Relaxed crystal structures

Nd3Cu3Sb4 (I-43d), relaxed in r2SCAN:
{"group": "I-43d", "cell": {"a": 9.75}, "sites": [["Nd", "12a", 0.375, 0, 0.25], ["Cu", "12b", 0.875, 0, 0.25], ["Sb", "16c", 0.0784, 0.0784, 0.0784]]}

Nd3Au3Sb4 (I-43d), relaxed in r2SCAN:
{"group": "I-43d", "cell": {"a": 10.081}, "sites": [["Nd", "12a", 0.375, 0, 0.25], ["Au", "12b", 0.875, 0, 0.25], ["Sb", "16c", 0.0851, 0.0851, 0.0851]]}

Hf3Pd3Sb4 (I-43d), relaxed in r2SCAN:
{"group": "I-43d", "cell": {"a": 9.375}, "sites": [["Hf", "12a", 0.375, 0, 0.25], ["Pd", "12b", 0.875, 0, 0.25], ["Sb", "16c", 0.09, 0.09, 0.09]]}

Lu3Au3Sb4 (I-43d), relaxed in PBEsol:
{"group": "I-43d", "cell": {"a": 9.702}, "sites": [["Lu", "12a", 0.375, 0, 0.25], ["Au", "12b", 0.875, 0, 0.25], ["Sb", "16c", 0.0912, 0.0912, 0.0912]]}

Lu3Au3Sb4 (R3m), relaxed in r2SCAN:
{"group": "R3m", "cell": {"a": 8.903, "c": 11.198}, "sites": [["Lu", "9b", 0.1657, 0.8343, 0.3333], ["Au", "9b", 0.8694, 0.1306, 0.9225], ["Sb", "9b", 0.852, 0.148, 0.1644], ["Sb", "3a", 0, 0, 0.4961]]}

Lu3Au3Sb4 (P63mc), relaxed in r2SCAN:
{"group": "P6_3mc", "cell": {"a": 4.521, "c": 30.013}, "sites": [["Lu", "2b", "1/3", "2/3", 0.6939], ["Lu", "2b", "1/3", "2/3", 0.8337], ["Lu", "2b", "1/3", "2/3", 0.4466], ["Au", "2a", 0, 0, -0.0102], ["Au", "2b", "1/3", "2/3", 0.1531], ["Au", "2a", 0, 0, 0.2902], ["Sb", "2b", "1/3", "2/3", 0.0156], ["Sb", "2a", 0, 0, 0.1251], ["Sb", "2b", "1/3", "2/3", 0.2584], ["Sb", "2a", 0, 0, 0.3878]]}

Lu3Ag3Sb4 (P63mc), no spin, relaxed in r2SCAN:
{"group": "P6_3mc", "cell": {"a": 4.52, "c": 28.699}, "sites": [["Lu", "2b", "1/3", "2/3", 0.6939], ["Lu", "2b", "1/3", "2/3", 0.8378], ["Lu", "2b", "1/3", "2/3", 0.4542], ["Ag", "2a", 0, 0, 0.0437], ["Ag", "2b", "1/3", "2/3", 0.1038], ["Ag", "2a", 0, 0, 0.2881], ["Sb", "2b", "1/3", "2/3", 0.0051], ["Sb", "2a", 0, 0, 0.143], ["Sb", "2b", "1/3", "2/3", 0.2604], ["Sb", "2a", 0, 0, 0.3916]]}
